Relaxed structures: P63/mmc Ti3SiC2(0001) on Pm-3m MgAg(111)

7 cells of Ti3SiC2(0001) on 3 of MgAg(111), with [5-4-10] along [1-21]; the film is strained by −0.8% and −0.8% in the plane and +0.5% along its normal. The learned potential PET-MAD placed the film on the substrate, for up to three pairs of terminations. DFT then relaxed up to 6 Å on each side of the interface, with the rest of the substrate held and the rest of the film rigid, and the same atoms of each slab alone.

The interface (21 Ag, 28 C, 21 Mg, 14 Si and 42 Ti atoms), relaxed in r2SCAN+rVV10:
126
Lattice="0 8.0486 0 -6.9703 -4.0243 0 0 0 43.2" pbc="T T F"
Mg -6.968 -1.339 6.628
Mg -2.321 -1.339 6.628
Mg -4.645 2.686 6.628
Ag -6.966 1.342 7.593
Ag -2.319 1.342 7.593
Ag -4.642 5.366 7.593
Mg -6.969 -4.024 8.42
Mg -4.646 0 8.42
Mg -2.322 4.025 8.42
Ag -2.324 -1.341 9.419
Ag -4.648 2.684 9.419
Ag -0.001 2.684 9.419
Mg -4.646 -2.683 10.371
Mg -6.969 1.342 10.371
Mg -2.322 1.342 10.371
Ag -4.649 0 11.284
Ag -0.002 0 11.284
Ag -2.326 4.024 11.284
Mg -2.323 -1.341 12.226
Mg -4.647 2.683 12.226
Mg 0 2.683 12.226
Ag -4.647 -2.683 13.175
Ag -2.323 1.341 13.175
Ag 0 5.366 13.175
Mg -4.654 0.002 13.975
Mg -2.333 4.03 14.046
Mg -0.006 0.01 14.162
Ag -2.439 -1.388 15.153
Ag -4.538 2.615 15.186
Ag -0.006 2.822 15.151
Mg -2.112 1.267 16.071
Mg -4.829 5.246 16.054
Mg -0.041 5.584 16.063
Ag -4.645 0.006 16.565
Ag -2.328 4.033 16.706
Mg -6.35 -1.22 18.272
Mg -2.729 -0.828 18.273
Mg -4.91 2.098 18.28
Ag -0.014 0.021 18.43
Ag -2.089 2.127 18.721
Ag -4.101 4.776 18.71
Ag -0.829 5.215 18.719
Ti -5.657 -2.881 20.935
Ti -4.66 -0.005 20.879
Ti -1.676 0.567 20.934
Ti -6.648 2.295 20.935
Ti -3.666 2.878 20.96
Ti -0.685 3.438 20.957
Ti -2.66 5.74 20.961
C -4.329 -1.716 21.99
C -6.303 0.573 21.99
C -3.333 1.141 21.992
C -0.345 1.718 22.003
C -5.32 3.456 22.007
C -2.33 4.026 22.012
C -1.326 6.897 22.003
Ti -5.977 -1.147 23.306
Ti -2.999 -0.573 23.307
Ti -0.007 0 23.31
Ti -4.985 1.719 23.308
Ti -2.001 2.293 23.318
Ti -3.993 4.604 23.318
Ti -0.995 5.175 23.318
C -5.65 -2.874 24.584
C -4.654 -0.001 24.58
C -1.667 0.572 24.583
C -6.643 2.298 24.584
C -3.658 2.873 24.581
C -0.669 3.447 24.582
C -2.661 5.749 24.582
Ti -4.317 -1.722 25.693
Ti -6.309 0.578 25.693
Ti -3.321 1.152 25.693
Ti -0.334 1.727 25.693
Ti -5.313 3.452 25.693
Ti -2.326 4.027 25.693
Ti -1.33 6.901 25.693
Si -5.979 -1.147 27.727
Si -2.992 -0.572 27.727
Si -0.004 0.003 27.727
Si -4.983 1.728 27.727
Si -1.996 2.303 27.727
Si -3.987 4.602 27.727
Si -1 5.177 27.727
Ti -4.32 -1.721 29.762
Ti -6.312 0.579 29.762
Ti -3.324 1.154 29.762
Ti -0.337 1.729 29.762
Ti -5.316 3.453 29.762
Ti -2.329 4.028 29.762
Ti -1.333 6.903 29.762
C -5.648 -2.871 30.879
C -4.652 0.004 30.879
C -1.665 0.579 30.879
C -6.643 2.303 30.879
C -3.656 2.878 30.879
C -0.669 3.453 30.879
C -2.66 5.753 30.879
Ti -5.98 -1.146 32.17
Ti -2.992 -0.571 32.17
Ti -0.005 0.004 32.17
Ti -4.984 1.729 32.17
Ti -1.997 2.304 32.17
Ti -3.988 4.603 32.17
Ti -1.001 5.178 32.17
C -4.32 -1.722 33.45
C -6.311 0.577 33.45
C -3.324 1.152 33.45
C -0.337 1.727 33.45
C -5.316 3.452 33.45
C -2.329 4.027 33.45
C -1.333 6.901 33.45
Ti -5.649 -2.872 34.578
Ti -4.653 0.003 34.578
Ti -1.666 0.578 34.578
Ti -6.645 2.302 34.578
Ti -3.658 2.877 34.578
Ti -0.67 3.452 34.578
Ti -2.662 5.752 34.578
Si -5.984 -1.148 36.7
Si -2.997 -0.573 36.7
Si -0.01 0.002 36.7
Si -4.989 1.727 36.7
Si -2.002 2.302 36.7
Si -3.993 4.601 36.7
Si -1.006 5.176 36.7

The strained slab of P63/mmc Ti3SiC2(0001) alone (28 C, 14 Si and 42 Ti atoms), relaxed in r2SCAN+rVV10:
84
Lattice="0 8.0486 0 -6.9703 -4.0243 0 0 0 28.8" pbc="T T F"
Ti -5.647 -2.882 6.533
Ti -4.652 -0.008 6.533
Ti -1.664 0.567 6.533
Ti -6.643 2.292 6.533
Ti -3.656 2.867 6.533
Ti -0.669 3.442 6.533
Ti -2.66 5.741 6.533
C -4.313 -1.729 7.579
C -6.304 0.571 7.579
C -3.317 1.146 7.579
C -0.329 1.72 7.579
C -5.308 3.445 7.579
C -2.321 4.02 7.579
C -1.325 6.895 7.579
Ti -5.973 -1.153 8.909
Ti -2.986 -0.578 8.909
Ti -4.977 1.721 8.909
Ti -1.99 2.296 8.909
Ti -6.969 4.021 8.909
Ti -3.981 4.596 8.909
Ti -0.994 5.17 8.909
C -5.642 -2.88 10.176
C -4.646 -0.006 10.176
C -1.659 0.569 10.176
C -6.638 2.294 10.176
C -3.65 2.869 10.176
C -0.663 3.444 10.176
C -2.655 5.743 10.176
Ti -4.312 -1.73 11.284
Ti -6.303 0.569 11.284
Ti -3.316 1.144 11.284
Ti -0.329 1.719 11.284
Ti -5.307 3.444 11.284
Ti -2.32 4.019 11.284
Ti -1.324 6.893 11.284
Si -5.973 -1.155 13.318
Si -2.986 -0.58 13.318
Si -4.978 1.719 13.318
Si -1.99 2.294 13.318
Si -6.969 4.019 13.318
Si -3.982 4.594 13.318
Si -0.995 5.168 13.318
Ti -4.315 -1.729 15.353
Ti -6.306 0.571 15.353
Ti -3.319 1.145 15.353
Ti -0.332 1.72 15.353
Ti -5.31 3.445 15.353
Ti -2.323 4.02 15.353
Ti -1.327 6.894 15.353
C -5.642 -2.879 16.47
C -4.646 -0.005 16.47
C -1.659 0.57 16.47
C -6.638 2.295 16.47
C -3.651 2.87 16.47
C -0.663 3.445 16.47
C -2.655 5.744 16.47
Ti -5.974 -1.154 17.761
Ti -2.987 -0.579 17.761
Ti -4.978 1.72 17.761
Ti -1.991 2.295 17.761
Ti -3.983 4.595 17.761
Ti -0.995 5.17 17.761
Ti 0 8.044 17.761
C -4.314 -1.731 19.041
C -6.306 0.569 19.041
C -3.319 1.144 19.041
C -0.332 1.719 19.041
C -5.31 3.444 19.041
C -2.323 4.018 19.041
C -1.327 6.893 19.041
Ti -5.644 -2.88 20.169
Ti -4.648 -0.006 20.169
Ti -1.661 0.569 20.169
Ti -6.639 2.294 20.169
Ti -3.652 2.869 20.169
Ti -0.665 3.444 20.169
Ti -2.656 5.743 20.169
Si -5.979 -1.156 22.291
Si -2.992 -0.581 22.291
Si -4.983 1.718 22.291
Si -1.996 2.293 22.291
Si -3.987 4.593 22.291
Si -1 5.168 22.291
Si -0.004 8.042 22.291

The interface (21 Ag, 28 C, 21 Mg, 14 Si and 42 Ti atoms), relaxed in r2SCAN+rVV10:
126
Lattice="0 8.0486 0 -6.9703 -4.0243 0 0 0 43.2" pbc="T T F"
Ag -4.643 -2.68 6.698
Ag -6.966 1.344 6.698
Ag -2.319 1.344 6.698
Mg -6.967 -4.021 7.381
Mg -4.644 0.003 7.381
Mg -2.321 4.027 7.381
Ag -6.969 -1.338 8.142
Ag -2.322 -1.338 8.142
Ag -4.646 2.687 8.142
Mg -4.645 -2.682 9.33
Mg -6.968 1.343 9.33
Mg -2.321 1.343 9.33
Ag -6.969 -4.023 10.226
Ag -4.646 0.001 10.226
Ag -2.323 4.025 10.226
Mg -6.969 -1.341 11.102
Mg -4.645 2.683 11.102
Mg -2.322 6.707 11.102
Ag -4.647 -2.683 12.086
Ag -2.323 1.341 12.086
Ag 0 5.366 12.086
Mg -4.647 0 13.035
Mg 0 0 13.035
Mg -2.323 4.024 13.035
Ag -4.62 2.667 13.793
Ag -2.315 -1.331 14.117
Ag -0.005 2.684 14.058
Mg -6.94 1.373 15.064
Mg -2.37 1.376 15.085
Mg -4.655 5.336 15.064
Ag -4.648 -0.104 15.788
Ag -0.131 0.076 15.792
Ag -2.233 4.095 15.788
Mg -4.678 2.709 16.407
Mg -0.007 2.702 16.969
Mg -2.322 -1.327 17.14
Ag -4.723 -2.142 18.331
Ag -1.825 1.156 18.35
Ag -0.415 5.065 18.345
Mg -4.587 0.666 18.39
Mg -6.444 3.688 18.392
Mg -2.915 3.755 18.388
Ti -6.953 -1.341 20.662
Ti -3.964 -0.774 20.789
Ti -0.999 -0.191 20.798
Ti -5.971 1.567 20.793
Ti -2.998 2.085 20.789
Ti -4.933 4.403 20.788
Ti -1.965 4.999 20.791
C -6.625 -3.046 21.802
C -5.633 -0.194 21.803
C -1.626 3.263 21.799
C -2.642 0.386 21.856
C -4.63 2.694 21.854
C -3.627 5.564 21.851
C -0.647 6.144 21.86
Ti -5.302 -1.907 23.132
Ti -1.301 1.549 23.133
Ti -0.308 4.404 23.134
Ti -4.303 0.961 23.153
Ti -6.287 3.274 23.153
Ti -3.293 3.836 23.151
Ti -2.305 6.714 23.16
C -6.951 -1.335 24.411
C -3.967 -0.761 24.417
C -0.976 -0.181 24.418
C -5.956 1.54 24.414
C -2.965 2.114 24.414
C -4.958 4.417 24.415
C -1.968 4.987 24.417
Ti -6.615 -3.055 25.524
Ti -5.619 -0.18 25.524
Ti -2.632 0.395 25.524
Ti -4.623 2.694 25.524
Ti -1.636 3.269 25.524
Ti -3.627 5.569 25.524
Ti -0.64 6.144 25.524
Si -5.289 -1.905 27.559
Si -4.293 0.97 27.559
Si -1.306 1.545 27.559
Si -6.285 3.269 27.559
Si -3.298 3.844 27.559
Si -0.31 4.419 27.559
Si -2.302 6.719 27.559
Ti -6.618 -3.053 29.593
Ti -5.622 -0.179 29.593
Ti -2.635 0.396 29.593
Ti -4.626 2.696 29.593
Ti -1.639 3.27 29.593
Ti -3.63 5.57 29.593
Ti -0.643 6.145 29.593
C -6.949 -1.329 30.71
C -3.962 -0.754 30.71
C -0.975 -0.179 30.71
C -5.954 1.545 30.71
C -2.966 2.12 30.71
C -4.958 4.42 30.71
C -1.971 4.995 30.71
Ti -5.29 -1.904 32.002
Ti -2.303 -1.329 32.002
Ti -4.294 0.971 32.002
Ti -1.307 1.546 32.002
Ti -6.286 3.27 32.002
Ti -3.298 3.845 32.002
Ti -0.311 4.42 32.002
C -6.617 -3.055 33.281
C -5.622 -0.18 33.281
C -2.635 0.394 33.281
C -4.626 2.694 33.281
C -1.639 3.269 33.281
C -3.63 5.569 33.281
C -0.643 6.143 33.281
Ti -6.951 -1.33 34.41
Ti -3.963 -0.755 34.41
Ti -0.976 -0.18 34.41
Ti -5.955 1.545 34.41
Ti -2.968 2.119 34.41
Ti -4.959 4.419 34.41
Ti -1.972 4.994 34.41
Si -5.295 -1.906 36.531
Si -2.308 -1.331 36.531
Si -4.299 0.969 36.531
Si -1.312 1.544 36.531
Si -6.29 3.268 36.531
Si -3.303 3.843 36.531
Si -0.316 4.418 36.531

The interface (21 Ag, 28 C, 21 Mg, 14 Si and 42 Ti atoms), relaxed in r2SCAN+rVV10:
126
Lattice="0 8.0486 0 -6.9703 -4.0243 0 0 0 43.2" pbc="T T F"
Mg -6.968 -1.339 6.919
Mg -2.321 -1.339 6.919
Mg -4.645 2.686 6.919
Ag -6.966 1.342 7.884
Ag -2.319 1.342 7.884
Ag -4.642 5.366 7.884
Mg -6.969 -4.024 8.711
Mg -4.646 0 8.711
Mg -2.322 4.025 8.711
Ag -2.324 -1.341 9.71
Ag -4.648 2.684 9.71
Ag -0.001 2.684 9.71
Mg -4.646 -2.683 10.662
Mg -6.969 1.342 10.662
Mg -2.322 1.342 10.662
Ag -4.649 0 11.575
Ag -0.002 0 11.575
Ag -2.326 4.024 11.575
Mg -2.323 -1.341 12.518
Mg -4.647 2.683 12.518
Mg 0 2.683 12.518
Ag -4.647 -2.683 13.466
Ag -2.323 1.341 13.466
Ag 0 5.366 13.466
Mg -0.001 8.046 14.217
Mg -4.646 0.007 14.498
Mg -2.323 4.021 14.485
Ag 0 2.635 15.417
Ag -4.682 2.718 15.44
Ag -2.274 6.717 15.407
Mg -2.399 1.379 16.34
Mg -4.568 -2.616 16.364
Mg -0.013 5.273 16.356
Ag -6.958 4.03 16.753
Ag -2.346 4.017 17.376
Ag -4.667 0.018 17.473
Mg -1.912 -1.045 18.339
Mg -6.918 -1.84 18.353
Mg -5.133 2.895 18.382
Ag -2.719 1.782 19.125
Ag -0.225 4.778 19.156
Ag -4.052 5.488 19.179
Si -2.319 3.984 20.63
Si -5.901 -0.829 20.76
Si -3.248 -0.687 20.761
Si -1.093 0.964 20.798
Si -4.701 1.544 20.766
Si -5.625 4.496 20.795
Si -0.3 6.636 20.777
Ti -2.661 2.289 22.732
Ti -0.639 4.617 22.713
Ti -3.669 5.209 22.705
Ti -6.64 -2.276 22.848
Ti -4.643 0.013 22.84
Ti -5.638 2.891 22.845
Ti -1.657 -0.565 22.853
C -4.964 -1.723 23.922
C -2.98 0.602 23.927
C -5.986 1.159 23.92
C -1.012 2.907 23.873
C -3.962 3.475 23.869
C -1.993 5.738 23.869
C -6.966 -4.012 23.954
Ti -3.315 -1.147 25.194
Ti -6.309 -0.558 25.195
Ti -1.327 1.172 25.201
Ti -4.305 1.742 25.195
Ti -2.322 4.04 25.156
Ti -5.295 4.613 25.196
Ti -0.333 6.325 25.196
C -6.634 -2.288 26.472
C -1.655 -0.564 26.472
C -4.642 0.011 26.472
C -2.651 2.311 26.472
C -5.638 2.886 26.472
C -0.659 4.611 26.472
C -3.647 5.186 26.472
Ti -6.966 -4.013 27.588
Ti -4.974 -1.713 27.588
Ti -2.982 0.586 27.588
Ti -5.97 1.161 27.588
Ti -0.991 2.886 27.588
Ti -3.978 3.461 27.588
Ti -1.987 5.76 27.588
Si -3.314 -1.14 29.623
Si -6.301 -0.565 29.623
Si -1.322 1.16 29.623
Si -4.309 1.735 29.623
Si -2.318 4.034 29.623
Si -5.305 4.609 29.623
Si -0.326 6.334 29.623
Ti -6.966 -4.015 31.657
Ti -4.974 -1.716 31.657
Ti -2.983 0.584 31.657
Ti -5.97 1.159 31.657
Ti -0.991 2.883 31.657
Ti -3.979 3.458 31.657
Ti -1.987 5.758 31.657
C -6.634 -2.292 32.764
C -1.655 -0.567 32.764
C -4.643 0.007 32.764
C -2.651 2.307 32.764
C -5.638 2.882 32.764
C -0.659 4.607 32.764
C -3.647 5.182 32.764
Ti -3.317 -1.141 34.047
Ti -6.304 -0.566 34.047
Ti -1.325 1.159 34.047
Ti -4.313 1.734 34.047
Ti -2.321 4.034 34.047
Ti -5.309 4.608 34.047
Ti -0.33 6.333 34.047
C -6.967 -4.018 35.362
C -4.975 -1.718 35.362
C -2.984 0.582 35.362
C -5.971 1.157 35.362
C -0.992 2.881 35.362
C -3.98 3.456 35.362
C -1.988 5.756 35.362
Ti -6.636 -2.292 36.429
Ti -1.657 -0.567 36.429
Ti -4.644 0.008 36.429
Ti -2.653 2.308 36.429
Ti -5.64 2.882 36.429
Ti -0.661 4.607 36.429
Ti -3.649 5.182 36.429

The strained slab of P63/mmc Ti3SiC2(0001) alone (28 C, 14 Si and 42 Ti atoms), relaxed in r2SCAN+rVV10:
84
Lattice="0 8.0486 0 -6.9703 -4.0243 0 0 0 30.24" pbc="T T F"
Si -2.749 0.717 6.994
Si -3.654 -1.382 7.257
Si -5.942 -0.778 7.289
Si -0.438 0.69 7.267
Si -2.127 4.836 7.334
Si -0.28 6.371 7.326
Si -4.952 1.519 7.409
Ti -1.672 -0.589 9.426
Ti -2.708 2.294 9.37
Ti -6.608 -2.281 9.495
Ti -4.614 -0.026 9.502
Ti -5.679 2.876 9.491
Ti -0.616 4.608 9.451
Ti -3.624 5.193 9.506
C -1.002 2.869 10.491
C -3.976 3.442 10.523
C -4.965 -1.736 10.598
C -0.019 0.002 10.577
C -2.967 0.595 10.551
C -5.962 1.154 10.577
C -1.983 5.74 10.573
Ti -1.33 1.153 11.833
Ti -2.311 4.013 11.84
Ti -3.302 -1.146 11.866
Ti -6.299 -0.572 11.866
Ti -4.301 1.725 11.851
Ti -5.309 4.593 11.855
Ti -0.331 6.322 11.854
C -6.631 -2.301 13.127
C -1.652 -0.576 13.127
C -4.639 -0.001 13.127
C -2.648 2.298 13.127
C -5.635 2.873 13.127
C -0.656 4.598 13.127
C -3.643 5.173 13.127
Ti -4.971 -1.726 14.243
Ti -2.979 0.574 14.243
Ti -5.967 1.149 14.243
Ti -0.988 2.873 14.243
Ti -3.975 3.448 14.243
Ti -6.962 4.023 14.243
Ti -1.984 5.748 14.243
Si -3.311 -1.152 16.278
Si -6.298 -0.578 16.278
Si -1.319 1.147 16.278
Si -4.306 1.722 16.278
Si -2.315 4.022 16.278
Si -5.302 4.597 16.278
Si -0.323 6.321 16.278
Ti -4.971 -1.728 18.312
Ti -2.98 0.571 18.312
Ti -5.967 1.146 18.312
Ti -0.988 2.871 18.312
Ti -3.975 3.446 18.312
Ti -6.963 4.021 18.312
Ti -1.984 5.745 18.312
C -6.631 -2.305 19.419
C -1.652 -0.58 19.419
C -4.639 -0.005 19.419
C -2.648 2.295 19.419
C -5.635 2.869 19.419
C -0.656 4.594 19.419
C -3.643 5.169 19.419
Ti -3.314 -1.153 20.702
Ti -6.301 -0.578 20.702
Ti -1.322 1.147 20.702
Ti -4.309 1.721 20.702
Ti -2.318 4.021 20.702
Ti -5.305 4.596 20.702
Ti -0.327 6.321 20.702
C -4.972 -1.73 22.017
C -2.981 0.569 22.017
C -5.968 1.144 22.017
C -0.989 2.869 22.017
C -3.976 3.443 22.017
C -6.964 4.018 22.017
C -1.985 5.743 22.017
Ti -6.633 -2.304 23.084
Ti -1.654 -0.579 23.084
Ti -4.641 -0.004 23.084
Ti -2.65 2.295 23.084
Ti -5.637 2.87 23.084
Ti -0.658 4.595 23.084
Ti -3.645 5.17 23.084
